Relaxed structures from a DFT study of these cases:
- a single Ru adatom on hydroxylated α-Al2O3(0001), with 15.3 bridging OH per nm²
- a 2-atom Ru cluster on hydroxylated α-Al2O3(0001), with 15.3 bridging OH per nm²
- a 3-atom Ru cluster on hydroxylated α-Al2O3(0001), with 15.3 bridging OH per nm²
- a 4-atom Ru cluster on hydroxylated α-Al2O3(0001), with 15.3 bridging OH per nm²
- a 5-atom Ru cluster on hydroxylated α-Al2O3(0001), with 15.3 bridging OH per nm²
- a 6-atom Ru cluster on hydroxylated α-Al2O3(0001), with 15.3 bridging OH per nm²

They can include metastable forms and reference structures, such as a clean host or a free molecule. Learned potentials proposed many of the starting structures, and made any amorphous part.

A slab (Al49H21O84Ru6, net moment 4 μB), relaxed in r2SCAN+rVV10 with the first 35 atoms held:
160
Lattice="12.5758 0 0 -6.2879 10.891 0 0 0 26" pbc="T T F"
Al 0.001 0 2
Al 8.085 1.556 2
Al 3.594 3.112 2
Al -0.897 4.668 2
Al 7.187 6.224 2
Al 2.696 7.78 2
Al -1.796 9.336 2
O 11.002 0.59 2.137
O 1.299 1.069 2.137
O 3.871 1.453 2.137
O 6.511 2.146 2.137
O 9.383 2.625 2.137
O -0.621 3.009 2.137
O 2.019 3.702 2.137
O 4.892 4.181 2.137
O 7.464 4.565 2.137
O -2.472 5.258 2.137
O 0.401 5.737 2.137
O 2.972 6.121 2.137
O 5.612 6.814 2.137
O -4.091 7.293 2.137
O -1.519 7.677 2.137
O 1.121 8.369 2.137
O 3.994 8.848 2.137
O 6.565 9.233 2.137
O -3.37 9.925 2.137
O -0.498 10.404 2.137
O 2.074 10.788 2.137
Al 5.39 1.038 3.002
Al 0.899 2.594 3.002
Al 8.984 4.149 3.002
Al 4.492 5.705 3.002
Al 0.001 7.261 3.002
Al -4.49 8.817 3.002
Al 3.594 10.373 3.002
Al 2.696 0.519 3.282
Al 10.78 2.075 3.281
Al 6.289 3.628 3.278
Al 1.797 5.187 3.281
Al -2.691 6.743 3.279
Al 5.388 8.301 3.279
Al 0.899 9.854 3.28
O 4.276 0.062 4.281
O 6.788 0.559 4.278
O 9.597 0.934 4.279
O -0.214 1.623 4.282
O 2.297 2.116 4.281
O 5.106 2.486 4.276
O 7.868 3.178 4.282
O 10.382 3.671 4.28
O 0.617 4.044 4.282
O 3.376 4.732 4.278
O 5.889 5.228 4.275
O 8.7 5.6 4.276
O -1.113 6.287 4.282
O 1.398 6.782 4.277
O 4.207 7.155 4.279
O 6.972 7.848 4.276
O -3.093 8.338 4.279
O -0.283 8.71 4.278
O 2.477 9.403 4.277
O 4.994 9.896 4.279
O -4.776 10.268 4.282
Al 3.595 3.111 5.147
Al 7.187 6.224 5.125
Al -0.001 0.004 5.158
Al 8.085 1.553 5.156
Al -0.893 4.666 5.155
Al 2.69 7.78 5.152
Al -1.791 9.33 5.155
Al 5.387 1.027 5.61
Al 0.898 2.595 5.62
Al 8.986 4.146 5.609
Al 4.481 5.71 5.606
Al 0.003 7.258 5.617
Al -4.489 8.823 5.604
Al 3.587 10.381 5.612
O 4.703 4.069 6.447
O 3.801 8.742 6.446
O 8.358 0.124 6.465
O 11.188 0.483 6.467
O 1.115 0.961 6.473
O 3.867 1.669 6.461
O 6.691 2.028 6.465
O 9.191 2.522 6.472
O -0.622 3.233 6.47
O 2.205 3.593 6.482
O 7.455 4.786 6.452
O -2.288 5.147 6.465
O 0.22 5.63 6.475
O 2.964 6.339 6.461
O 5.808 6.726 6.454
O 8.305 7.186 6.461
O -1.52 7.897 6.465
O 1.309 8.254 6.466
O 6.567 9.452 6.47
O -3.184 9.809 6.467
O -0.68 10.292 6.466
Al 2.698 0.505 7.398
Al 10.778 2.074 7.403
Al 6.278 3.609 7.365
Al 1.8 5.187 7.419
Al -2.68 6.737 7.397
Al 5.366 8.325 7.365
Al 0.909 9.846 7.398
Al 12.555 0.026 7.74
Al 8.057 1.583 7.736
Al 3.572 3.098 7.714
Al -0.919 4.685 7.725
Al 7.196 6.235 7.662
Al 2.692 7.785 7.727
Al -1.809 9.349 7.728
O 5.99 5.142 8.541
H 5.074 5.494 8.488
O 4.263 7.329 8.533
O 6.935 0.443 8.609
O 9.594 1.115 8.58
O -0.429 1.542 8.636
O 2.45 1.98 8.618
O 5.114 2.662 8.566
O 7.634 3.133 8.622
O -2.058 3.564 8.6
H 8.399 3.734 8.643
O 0.61 4.226 8.603
O 3.229 4.649 8.568
O 8.689 5.754 8.563
O -1.328 6.206 8.626
O 1.57 6.667 8.625
O 6.851 7.798 8.629
O -2.957 8.22 8.594
H 7.6 8.432 8.558
O -0.273 8.87 8.571
O 2.28 9.311 8.616
O 5.126 9.78 8.571
O -4.768 10.419 8.574
O -2.217 10.866 8.627
H 4.825 0.587 8.667
H 0.318 2.163 8.683
H -0.588 6.835 8.661
H 3.03 9.928 8.65
H 7.295 0.178 9.458
H 9.766 1.338 9.494
H 2.83 1.7 9.455
H 5.256 2.941 9.477
H -1.723 3.312 9.464
H 0.694 4.534 9.507
H 3.244 4.727 9.532
H 8.85 5.936 9.495
H 1.882 6.518 9.523
H 4.399 7.457 9.494
H -2.661 7.965 9.472
H -0.107 9.102 9.484
H 5.251 9.533 9.496
H -4.61 10.654 9.489
Ru 6.39 5.125 10.678
Ru 6.585 7.364 10.74
Ru 4.54 5.281 12.15
Ru 4.79 7.509 12.202
Ru 6.736 5.01 12.988
Ru 6.986 7.224 13.055

A slab (Al49H21O84Ru6, net moment 4 μB), relaxed in r2SCAN+rVV10 with the first 35 atoms held:
160
Lattice="12.5758 0 0 -6.2879 10.891 0 0 0 26" pbc="T T F"
Al 0.001 0 2
Al 8.085 1.556 2
Al 3.594 3.112 2
Al -0.897 4.668 2
Al 7.187 6.224 2
Al 2.696 7.78 2
Al -1.796 9.336 2
O 11.002 0.59 2.137
O 1.299 1.069 2.137
O 3.871 1.453 2.137
O 6.511 2.146 2.137
O 9.383 2.625 2.137
O -0.621 3.009 2.137
O 2.019 3.702 2.137
O 4.892 4.181 2.137
O 7.464 4.565 2.137
O -2.472 5.258 2.137
O 0.401 5.737 2.137
O 2.972 6.121 2.137
O 5.612 6.814 2.137
O -4.091 7.293 2.137
O -1.519 7.677 2.137
O 1.121 8.369 2.137
O 3.994 8.848 2.137
O 6.565 9.233 2.137
O -3.37 9.925 2.137
O -0.498 10.404 2.137
O 2.074 10.788 2.137
Al 5.39 1.038 3.002
Al 0.899 2.594 3.002
Al 8.984 4.149 3.002
Al 4.492 5.705 3.002
Al 0.001 7.261 3.002
Al -4.49 8.817 3.002
Al 3.594 10.373 3.002
Al 2.696 0.519 3.282
Al 10.78 2.072 3.278
Al 6.288 3.631 3.281
Al 1.8 5.187 3.279
Al -2.696 6.745 3.278
Al 5.39 8.298 3.28
Al 0.899 9.854 3.281
O 4.277 0.068 4.282
O 6.788 0.56 4.282
O 9.598 0.931 4.277
O -0.216 1.622 4.282
O 2.297 2.115 4.28
O 5.109 2.489 4.282
O 7.868 3.176 4.279
O 10.38 3.672 4.276
O 0.615 4.045 4.276
O 3.378 4.731 4.282
O 5.889 5.226 4.276
O 8.698 5.599 4.278
O -1.113 6.292 4.277
O 1.399 6.782 4.279
O 4.208 7.154 4.278
O 6.969 7.847 4.276
O -3.09 8.341 4.279
O -0.284 8.712 4.282
O 2.479 9.398 4.281
O 4.991 9.894 4.278
O -4.775 10.269 4.279
Al 8.087 1.554 5.148
Al -0.898 4.668 5.127
Al 3.598 3.11 5.156
Al 7.181 6.225 5.151
Al 2.7 7.774 5.155
Al -1.797 9.34 5.158
Al -6.287 10.888 5.156
Al 5.39 1.04 5.62
Al 0.901 2.59 5.61
Al 8.972 4.154 5.607
Al 4.494 5.703 5.617
Al 0.002 7.267 5.604
Al -4.497 8.825 5.611
Al 3.59 10.363 5.61
O 8.292 7.187 6.444
O 8.358 0.113 6.461
O 11.184 0.472 6.463
O 1.107 0.966 6.471
O 3.87 1.677 6.47
O 6.697 2.037 6.482
O 9.196 2.514 6.451
O -0.63 3.231 6.455
O 2.202 3.59 6.466
O 4.711 4.075 6.476
O 7.455 4.783 6.46
O -2.277 5.169 6.457
O 0.22 5.63 6.462
O 2.971 6.34 6.465
O 5.8 6.698 6.466
O -1.517 7.896 6.47
O 1.306 8.253 6.468
O 3.811 8.736 6.466
O 6.562 9.459 6.464
O -3.184 9.819 6.465
O -0.682 10.296 6.473
Al 2.693 0.519 7.403
Al 10.771 2.052 7.367
Al 6.291 3.632 7.42
Al 1.81 5.181 7.398
Al -2.719 6.771 7.364
Al 5.4 8.29 7.397
Al 0.901 9.84 7.398
Al 12.549 0.025 7.734
Al 8.063 1.543 7.716
Al 3.572 3.129 7.726
Al -0.89 4.679 7.667
Al 7.183 6.23 7.726
Al 2.682 7.792 7.728
Al -1.818 9.361 7.74
H 9.563 3.94 8.479
O 8.754 5.774 8.53
H -0.481 6.88 8.548
O 6.942 0.424 8.618
O 9.607 1.103 8.563
O -0.451 1.572 8.617
O 2.434 2.007 8.602
H 0.309 2.179 8.65
O 5.102 2.67 8.603
O 7.719 3.094 8.568
O 10.478 3.589 8.553
O 0.603 4.199 8.565
O 3.163 4.65 8.627
O 6.061 5.112 8.625
O -1.231 6.247 8.625
O 1.535 6.665 8.596
O 4.219 7.315 8.571
O 6.772 7.755 8.615
O -2.959 8.224 8.569
H 7.523 8.372 8.649
O -0.277 8.864 8.574
O 2.275 9.31 8.627
O 5.14 9.777 8.609
O -4.778 10.449 8.579
O -2.225 10.878 8.636
H 4.81 0.608 8.683
H 3.904 5.279 8.661
H 3.031 9.921 8.663
H 7.32 0.143 9.455
H 9.771 1.355 9.477
H 2.774 1.752 9.462
H 5.189 2.978 9.507
H 7.74 3.188 9.53
H 0.763 4.375 9.498
H 6.374 4.964 9.524
H 8.886 5.908 9.492
H 1.836 6.407 9.472
H 4.386 7.546 9.484
H -2.839 7.977 9.496
H -0.121 9.101 9.489
H 5.505 9.509 9.456
H -4.606 10.672 9.493
Ru -1.789 3.642 10.704
Ru -1.507 5.869 10.744
Ru 8.919 3.886 12.141
Ru -3.318 6.105 12.175
Ru -1.488 3.54 13.018
Ru -1.154 5.744 13.071

A slab (Al49H21O84Ru6, net moment 4 μB), relaxed in r2SCAN+rVV10 with the first 35 atoms held:
160
Lattice="12.5758 0 0 -6.2879 10.891 0 0 0 26" pbc="T T F"
Al 0.001 0 2
Al 8.085 1.556 2
Al 3.594 3.112 2
Al -0.897 4.668 2
Al 7.187 6.224 2
Al 2.696 7.78 2
Al -1.796 9.336 2
O 11.002 0.59 2.137
O 1.299 1.069 2.137
O 3.871 1.453 2.137
O 6.511 2.146 2.137
O 9.383 2.625 2.137
O -0.621 3.009 2.137
O 2.019 3.702 2.137
O 4.892 4.181 2.137
O 7.464 4.565 2.137
O -2.472 5.258 2.137
O 0.401 5.737 2.137
O 2.972 6.121 2.137
O 5.612 6.814 2.137
O -4.091 7.293 2.137
O -1.519 7.677 2.137
O 1.121 8.369 2.137
O 3.994 8.848 2.137
O 6.565 9.233 2.137
O -3.37 9.925 2.137
O -0.498 10.404 2.137
O 2.074 10.788 2.137
Al 5.39 1.038 3.002
Al 0.899 2.594 3.002
Al 8.984 4.149 3.002
Al 4.492 5.705 3.002
Al 0.001 7.261 3.002
Al -4.49 8.817 3.002
Al 3.594 10.373 3.002
Al 2.697 0.519 3.28
Al 10.78 2.076 3.277
Al 6.287 3.632 3.279
Al 1.798 5.188 3.283
Al -2.694 6.743 3.281
Al 5.39 8.296 3.281
Al 0.898 9.852 3.28
O 4.276 0.065 4.281
O 6.785 0.558 4.273
O 9.599 0.932 4.277
O -0.214 1.622 4.279
O 2.298 2.115 4.28
O 5.106 2.488 4.278
O 7.868 3.178 4.275
O 10.383 3.67 4.278
O 0.615 4.043 4.28
O 3.377 4.733 4.282
O 5.89 5.226 4.279
O 8.698 5.599 4.28
O -1.113 6.29 4.281
O 1.399 6.783 4.284
O 4.208 7.155 4.278
O 6.97 7.845 4.281
O -3.093 8.338 4.278
O -0.282 8.711 4.282
O 2.479 9.399 4.279
O 4.99 9.897 4.278
O -4.773 10.268 4.276
Al 8.081 1.553 5.129
Al -6.284 10.889 5.137
Al 3.599 3.113 5.156
Al -0.897 4.671 5.152
Al 7.183 6.223 5.158
Al 2.699 7.778 5.156
Al -1.795 9.331 5.154
Al 5.383 1.035 5.611
Al 0.908 2.596 5.606
Al 8.976 4.159 5.606
Al 4.491 5.706 5.618
Al 0.001 7.261 5.62
Al -4.492 8.812 5.614
Al 3.587 10.366 5.609
O 8.343 0.112 6.447
O 9.189 2.519 6.447
O 11.192 0.499 6.465
O 1.116 0.965 6.471
O 3.869 1.677 6.465
O 6.691 2.041 6.455
O -0.615 3.224 6.465
O 2.206 3.59 6.47
O 4.709 4.074 6.468
O 7.46 4.783 6.467
O -2.284 5.143 6.463
O 0.217 5.625 6.469
O 2.971 6.343 6.47
O 5.794 6.701 6.473
O 8.3 7.182 6.464
O -1.521 7.897 6.468
O 1.306 8.26 6.482
O 3.805 8.738 6.46
O 6.555 9.456 6.45
O -3.185 9.813 6.462
O -0.685 10.297 6.468
Al 10.771 2.095 7.337
Al 2.711 0.518 7.401
Al 6.291 3.629 7.4
Al 1.8 5.182 7.404
Al -2.696 6.737 7.399
Al 5.383 8.301 7.416
Al 0.882 9.844 7.409
Al 8.043 1.56 7.675
Al 3.579 3.132 7.729
Al -0.919 4.688 7.729
Al 7.164 6.248 7.731
Al 2.684 7.788 7.729
Al -1.829 9.349 7.725
Al -6.27 10.882 7.692
H 9.795 0.119 8.494
O 9.609 1.083 8.532
O -4.75 10.428 8.549
O 6.937 0.449 8.601
O 2.441 2.004 8.605
H 0.415 2.182 8.596
O 5.12 2.654 8.572
O 7.698 3.06 8.636
O 10.519 3.526 8.57
H 8.43 3.702 8.639
O 0.617 4.196 8.567
O 3.172 4.648 8.631
O 6.052 5.098 8.611
O 8.705 5.758 8.567
O -1.329 6.197 8.632
O 1.551 6.66 8.617
O 4.215 7.342 8.595
O 6.751 7.768 8.618
O -2.954 8.219 8.605
O -0.299 8.89 8.598
O 2.302 9.341 8.569
O 5.117 9.835 8.552
O -2.215 10.878 8.624
H 4.828 0.599 8.65
O -0.338 1.551 8.653
H 3.92 5.268 8.671
H -0.577 6.812 8.683
H 7.494 8.39 8.677
H 7.234 0.288 9.507
H 2.776 1.725 9.461
H 5.277 2.893 9.486
H -1.81 3.337 9.489
H 0.765 4.391 9.494
H 6.406 4.853 9.469
H 8.879 5.974 9.483
H 1.912 6.376 9.46
H 4.399 7.608 9.499
H -2.6 7.954 9.457
H -0.201 9.186 9.505
H 2.3 9.444 9.531
H 5.241 9.736 9.512
H -4.619 10.529 9.494
Ru 11.755 1.221 10.749
Ru 9.527 1.478 10.675
Ru 3.006 10.59 12.223
Ru 5.238 10.383 12.28
Ru -0.886 1.741 13.04
Ru 9.473 1.937 12.966

A slab (Al49H21O84Ru6, net moment 4 μB), relaxed in r2SCAN+rVV10 with the first 35 atoms held:
160
Lattice="12.5758 0 0 -6.2879 10.891 0 0 0 26" pbc="T T F"
Al 0.001 0 2
Al 8.085 1.556 2
Al 3.594 3.112 2
Al -0.897 4.668 2
Al 7.187 6.224 2
Al 2.696 7.78 2
Al -1.796 9.336 2
O 11.002 0.59 2.137
O 1.299 1.069 2.137
O 3.871 1.453 2.137
O 6.511 2.146 2.137
O 9.383 2.625 2.137
O -0.621 3.009 2.137
O 2.019 3.702 2.137
O 4.892 4.181 2.137
O 7.464 4.565 2.137
O -2.472 5.258 2.137
O 0.401 5.737 2.137
O 2.972 6.121 2.137
O 5.612 6.814 2.137
O -4.091 7.293 2.137
O -1.519 7.677 2.137
O 1.121 8.369 2.137
O 3.994 8.848 2.137
O 6.565 9.233 2.137
O -3.37 9.925 2.137
O -0.498 10.404 2.137
O 2.074 10.788 2.137
Al 5.39 1.038 3.002
Al 0.899 2.594 3.002
Al 8.984 4.149 3.002
Al 4.492 5.705 3.002
Al 0.001 7.261 3.002
Al -4.49 8.817 3.002
Al 3.594 10.373 3.002
Al 2.696 0.519 3.283
Al 10.781 2.074 3.283
Al 6.288 3.628 3.277
Al 1.796 5.188 3.28
Al -2.691 6.744 3.278
Al 5.388 8.301 3.279
Al 0.898 9.853 3.283
O 4.276 0.061 4.281
O 6.789 0.559 4.281
O 9.598 0.935 4.284
O -0.215 1.621 4.285
O 2.296 2.114 4.28
O 5.107 2.485 4.276
O 7.87 3.174 4.281
O 10.382 3.669 4.281
O 0.616 4.043 4.282
O 3.373 4.734 4.273
O 5.889 5.229 4.27
O 8.701 5.602 4.27
O -1.112 6.287 4.28
O 1.398 6.782 4.278
O 4.205 7.157 4.279
O 6.973 7.849 4.273
O -3.092 8.338 4.279
O -0.283 8.711 4.279
O 2.478 9.403 4.281
O 4.994 9.895 4.282
O -4.777 10.268 4.285
Al 3.592 3.113 5.142
Al 7.187 6.225 5.117
Al -0.002 0.002 5.162
Al 8.087 1.551 5.159
Al -0.892 4.667 5.154
Al 2.689 7.781 5.156
Al -1.791 9.329 5.157
Al 5.384 1.026 5.612
Al 0.896 2.592 5.623
Al 8.991 4.146 5.604
Al 4.479 5.715 5.604
Al 0.005 7.258 5.617
Al -4.489 8.825 5.609
Al 3.587 10.378 5.618
O 4.692 4.068 6.424
O 7.463 4.785 6.436
O 5.809 6.733 6.445
O 8.358 0.126 6.472
O 11.186 0.477 6.476
O 1.113 0.958 6.477
O 3.866 1.666 6.459
O 6.694 2.033 6.471
O 9.185 2.526 6.486
O -0.624 3.23 6.473
O 2.203 3.59 6.481
O -2.284 5.149 6.457
O 0.221 5.628 6.476
O 2.965 6.338 6.465
O 8.306 7.189 6.461
O -1.517 7.897 6.464
O 1.309 8.253 6.47
O 3.802 8.741 6.459
O 6.568 9.446 6.482
O -3.183 9.808 6.47
O -0.679 10.293 6.47
Al 6.26 3.618 7.332
Al 2.698 0.502 7.405
Al 10.779 2.072 7.412
Al 1.802 5.182 7.42
Al -2.675 6.74 7.39
Al 5.368 8.315 7.38
Al 0.908 9.847 7.403
Al 7.199 6.238 7.648
Al 12.56 0.022 7.745
Al 8.05 1.585 7.745
Al 3.576 3.091 7.71
Al -0.917 4.684 7.723
Al 2.689 7.785 7.734
Al -1.811 9.35 7.733
O 5.995 5.123 8.465
H 5.076 5.454 8.517
O 8.7 5.747 8.545
O 4.254 7.328 8.546
O 6.93 0.453 8.612
O 9.588 1.121 8.588
O -0.432 1.538 8.64
O 2.452 1.981 8.618
O 5.124 2.672 8.555
O 10.506 3.57 8.59
H 8.464 3.718 8.59
O 0.611 4.22 8.6
O 3.236 4.646 8.568
O -1.325 6.205 8.622
O 1.564 6.663 8.624
O -2.957 8.216 8.595
O -0.272 8.873 8.572
O 2.274 9.311 8.622
O 5.134 9.774 8.588
O -4.767 10.415 8.58
O -2.218 10.866 8.629
H 4.818 0.596 8.678
H 0.311 2.162 8.691
O 7.655 3.171 8.653
H -0.584 6.831 8.66
O 6.824 7.746 8.682
H 7.572 8.383 8.654
H 3.026 9.925 8.662
H 7.254 0.205 9.481
H 9.767 1.324 9.506
H 2.828 1.724 9.465
H 5.235 3.003 9.467
H -1.796 3.356 9.485
H 0.692 4.505 9.512
H 3.244 4.676 9.534
H 8.875 5.932 9.478
H 1.867 6.51 9.523
H 4.398 7.387 9.51
H -2.663 7.958 9.472
H -0.104 9.089 9.49
H 5.316 9.527 9.499
H -4.596 10.652 9.493
Ru 6.806 4.693 10.454
Ru 6.61 6.933 10.754
Ru 5.087 4.356 12.048
Ru 4.906 6.577 12.287
Ru 7.335 4.428 12.74
Ru 7.196 6.635 12.995

A slab (Al49H21O84Ru6, net moment 4 μB), relaxed in r2SCAN+rVV10 with the first 35 atoms held:
160
Lattice="12.5758 0 0 -6.2879 10.891 0 0 0 26" pbc="T T F"
Al 0.001 0 2
Al 8.085 1.556 2
Al 3.594 3.112 2
Al -0.897 4.668 2
Al 7.187 6.224 2
Al 2.696 7.78 2
Al -1.796 9.336 2
O 11.002 0.59 2.137
O 1.299 1.069 2.137
O 3.871 1.453 2.137
O 6.511 2.146 2.137
O 9.383 2.625 2.137
O -0.621 3.009 2.137
O 2.019 3.702 2.137
O 4.892 4.181 2.137
O 7.464 4.565 2.137
O -2.472 5.258 2.137
O 0.401 5.737 2.137
O 2.972 6.121 2.137
O 5.612 6.814 2.137
O -4.091 7.293 2.137
O -1.519 7.677 2.137
O 1.121 8.369 2.137
O 3.994 8.848 2.137
O 6.565 9.233 2.137
O -3.37 9.925 2.137
O -0.498 10.404 2.137
O 2.074 10.788 2.137
Al 5.39 1.038 3.002
Al 0.899 2.594 3.002
Al 8.984 4.149 3.002
Al 4.492 5.705 3.002
Al 0.001 7.261 3.002
Al -4.49 8.817 3.002
Al 3.594 10.373 3.002
Al 2.696 0.519 3.282
Al 10.781 2.073 3.28
Al 6.287 3.631 3.281
Al 1.799 5.188 3.281
Al -2.694 6.745 3.281
Al 5.389 8.299 3.279
Al 0.898 9.853 3.284
O 4.278 0.066 4.284
O 6.789 0.56 4.283
O 9.596 0.935 4.28
O -0.214 1.621 4.278
O 2.3 2.115 4.278
O 5.11 2.488 4.282
O 7.869 3.177 4.283
O 10.38 3.673 4.281
O 0.617 4.045 4.276
O 3.378 4.732 4.279
O 5.892 5.225 4.274
O 8.7 5.598 4.281
O -1.117 6.286 4.285
O 1.396 6.782 4.281
O 4.203 7.155 4.275
O 6.969 7.847 4.27
O -3.089 8.338 4.278
O -0.285 8.71 4.284
O 2.477 9.401 4.282
O 4.99 9.894 4.275
O -4.773 10.268 4.277
Al 8.085 1.555 5.148
Al -0.892 4.664 5.14
Al 7.183 6.229 5.136
Al 3.596 3.11 5.156
Al 2.694 7.777 5.158
Al -1.796 9.336 5.161
Al -6.286 10.888 5.151
Al 5.39 1.035 5.621
Al 0.907 2.588 5.612
Al 8.98 4.154 5.605
Al 4.48 5.707 5.608
Al 0.001 7.263 5.619
Al -4.493 8.824 5.611
Al 3.59 10.366 5.61
O -0.623 3.229 6.446
O 5.79 6.704 6.444
O 8.291 7.186 6.442
O 8.36 0.12 6.465
O 11.186 0.474 6.457
O 1.118 0.958 6.463
O 3.875 1.677 6.473
O 6.699 2.039 6.487
O 9.198 2.526 6.474
O 2.206 3.589 6.467
O 4.703 4.075 6.46
O 7.46 4.776 6.472
O -2.296 5.144 6.496
O 0.214 5.63 6.473
O 2.966 6.343 6.464
O -1.517 7.89 6.479
O 1.305 8.256 6.473
O 3.804 8.74 6.463
O 6.56 9.456 6.456
O -3.178 9.81 6.467
O -0.677 10.295 6.476
Al 2.701 0.512 7.403
Al 10.791 2.054 7.369
Al 6.258 3.636 7.391
Al 1.816 5.185 7.41
Al -2.709 6.763 7.38
Al 5.384 8.302 7.39
Al 0.901 9.844 7.411
Al 12.562 0.012 7.725
Al 8.079 1.54 7.712
Al 3.572 3.124 7.733
Al -0.873 4.672 7.69
Al 7.131 6.246 7.688
Al 2.672 7.795 7.737
Al -1.809 9.355 7.746
H 8.454 3.735 8.411
O 6.949 0.457 8.626
O 9.619 1.125 8.573
O -0.412 1.546 8.599
O 2.44 1.998 8.603
H 0.355 2.143 8.636
O 5.126 2.673 8.594
O 7.73 3.119 8.629
O -1.978 3.55 8.624
O 0.641 4.208 8.558
O 3.185 4.651 8.622
O 6.04 5.113 8.59
O 8.677 5.846 8.579
O 1.541 6.665 8.613
O 4.22 7.321 8.558
O 6.756 7.765 8.598
O -2.94 8.221 8.593
H 7.498 8.393 8.636
O -0.271 8.876 8.584
O 2.276 9.322 8.626
O 5.13 9.786 8.593
O -4.765 10.427 8.564
O -2.22 10.876 8.632
H 4.813 0.605 8.687
H 3.941 5.262 8.652
O -1.359 6.134 8.688
H 3.036 9.928 8.665
H -0.628 6.763 8.83
H -1.538 3.151 9.397
H 8.573 6.317 9.441
H 7.312 0.188 9.475
H 9.759 1.353 9.5
H 2.762 1.747 9.472
H 5.239 2.987 9.496
H 0.746 4.38 9.496
H 6.317 4.961 9.511
H 1.883 6.394 9.469
H 4.418 7.492 9.478
H -2.737 7.981 9.507
H -0.118 9.098 9.503
H 5.449 9.533 9.462
H -4.59 10.614 9.486
Ru -2.626 4.998 10.379
Ru 8.239 3.544 10.758
Ru -3.264 6.229 12.32
Ru -1.727 4.474 12.491
Ru 7.6 4.801 12.593
Ru 9.2 3.009 12.806

A slab (Al49H21O84Ru6, net moment 4 μB), relaxed in PBEsol with the first 35 atoms held:
160
Lattice="12.5758 0 0 -6.2879 10.891 0 0 0 26" pbc="T T F"
Al 0.001 0 2
Al 8.085 1.556 2
Al 3.594 3.112 2
Al -0.897 4.668 2
Al 7.187 6.224 2
Al 2.696 7.78 2
Al -1.796 9.336 2
O 11.002 0.59 2.137
O 1.299 1.069 2.137
O 3.871 1.453 2.137
O 6.511 2.146 2.137
O 9.383 2.625 2.137
O -0.621 3.009 2.137
O 2.019 3.702 2.137
O 4.892 4.181 2.137
O 7.464 4.565 2.137
O -2.472 5.258 2.137
O 0.401 5.737 2.137
O 2.972 6.121 2.137
O 5.612 6.814 2.137
O -4.091 7.293 2.137
O -1.519 7.677 2.137
O 1.121 8.369 2.137
O 3.994 8.848 2.137
O 6.565 9.233 2.137
O -3.37 9.925 2.137
O -0.498 10.404 2.137
O 2.074 10.788 2.137
Al 5.39 1.038 3.002
Al 0.899 2.594 3.002
Al 8.984 4.149 3.002
Al 4.492 5.705 3.002
Al 0.001 7.261 3.002
Al -4.49 8.817 3.002
Al 3.594 10.373 3.002
Al 2.695 0.518 3.295
Al 10.781 2.074 3.295
Al 6.288 3.628 3.289
Al 1.796 5.188 3.293
Al -2.691 6.744 3.29
Al 5.388 8.301 3.292
Al 0.899 9.853 3.295
O 4.275 0.062 4.29
O 6.788 0.558 4.291
O 9.601 0.935 4.294
O -0.217 1.623 4.295
O 2.294 2.112 4.29
O 5.109 2.484 4.285
O 7.869 3.176 4.291
O 10.38 3.667 4.292
O 0.618 4.043 4.292
O 3.371 4.736 4.282
O 5.887 5.227 4.28
O 8.705 5.602 4.28
O -1.113 6.289 4.291
O 1.397 6.78 4.288
O 4.207 7.157 4.289
O 6.972 7.851 4.283
O -3.093 8.336 4.288
O -0.28 8.71 4.288
O 2.477 9.405 4.291
O 4.992 9.893 4.293
O -4.775 10.268 4.295
Al 7.188 6.225 5.13
Al -0.002 0.002 5.176
Al 8.088 1.551 5.173
Al 3.592 3.112 5.155
Al -0.892 4.666 5.168
Al 2.689 7.78 5.17
Al -1.791 9.329 5.17
Al 5.384 1.025 5.623
Al 0.896 2.592 5.635
Al 8.99 4.147 5.617
Al 4.479 5.715 5.617
Al 0.004 7.257 5.63
Al -4.49 8.824 5.621
Al 3.587 10.377 5.63
O 4.69 4.065 6.44
O 8.358 0.129 6.491
O 11.186 0.477 6.496
O 1.113 0.957 6.495
O 3.864 1.664 6.474
O 6.695 2.032 6.492
O 9.183 2.527 6.508
O -0.625 3.231 6.491
O 2.202 3.589 6.504
O 7.46 4.784 6.452
O -2.284 5.149 6.478
O 0.223 5.627 6.495
O 2.965 6.338 6.484
O 5.811 6.737 6.462
O 8.306 7.188 6.479
O -1.518 7.898 6.483
O 1.309 8.252 6.491
O 3.802 8.741 6.478
O 6.568 9.447 6.502
O -3.183 9.807 6.489
O -0.678 10.292 6.488
Al 2.698 0.501 7.424
Al 10.778 2.072 7.431
Al 6.258 3.616 7.354
Al 1.803 5.182 7.445
Al -2.676 6.74 7.415
Al 5.367 8.317 7.403
Al 0.909 9.847 7.423
Al 3.577 3.087 7.735
Al -0.919 4.687 7.749
Al 7.196 6.236 7.674
Al 12.559 0.024 7.773
Al 8.047 1.587 7.775
Al 2.69 7.786 7.764
Al -1.812 9.351 7.76
O 5.973 5.122 8.48
H 5.035 5.457 8.526
O 6.923 0.447 8.647
O 9.589 1.108 8.618
O 5.127 2.657 8.588
O 10.497 3.568 8.623
H 8.483 3.74 8.616
O 0.612 4.206 8.633
O 3.25 4.653 8.597
O 8.701 5.732 8.572
O 4.262 7.316 8.575
O -2.968 8.216 8.626
O -0.27 8.856 8.601
O 5.123 9.774 8.619
O -4.764 10.399 8.607
H 4.837 0.613 8.696
O -0.43 1.549 8.672
O 2.445 1.975 8.652
H 0.326 2.183 8.711
O 7.658 3.188 8.688
O -1.32 6.214 8.654
O 1.559 6.659 8.662
H -0.569 6.855 8.677
O 6.836 7.755 8.721
H 7.599 8.402 8.687
O 2.278 9.32 8.654
H 3.045 9.941 8.677
O -2.212 10.875 8.661
H 7.308 0.162 9.492
H 9.771 1.35 9.537
H 2.876 1.684 9.475
H 5.237 3.028 9.503
H -1.745 3.319 9.5
H 0.687 4.543 9.539
H 8.833 5.934 9.523
H -2.636 7.925 9.492
H -0.104 9.113 9.519
H 5.338 9.496 9.525
H -4.59 10.668 9.521
H 3.276 4.673 9.576
H 1.913 6.49 9.552
H 4.426 7.369 9.553
Ru 6.773 4.686 10.449
Ru 6.609 6.93 10.739
Ru 5.071 4.37 12.027
Ru 4.899 6.582 12.285
Ru 7.294 4.436 12.745
Ru 7.148 6.64 12.987
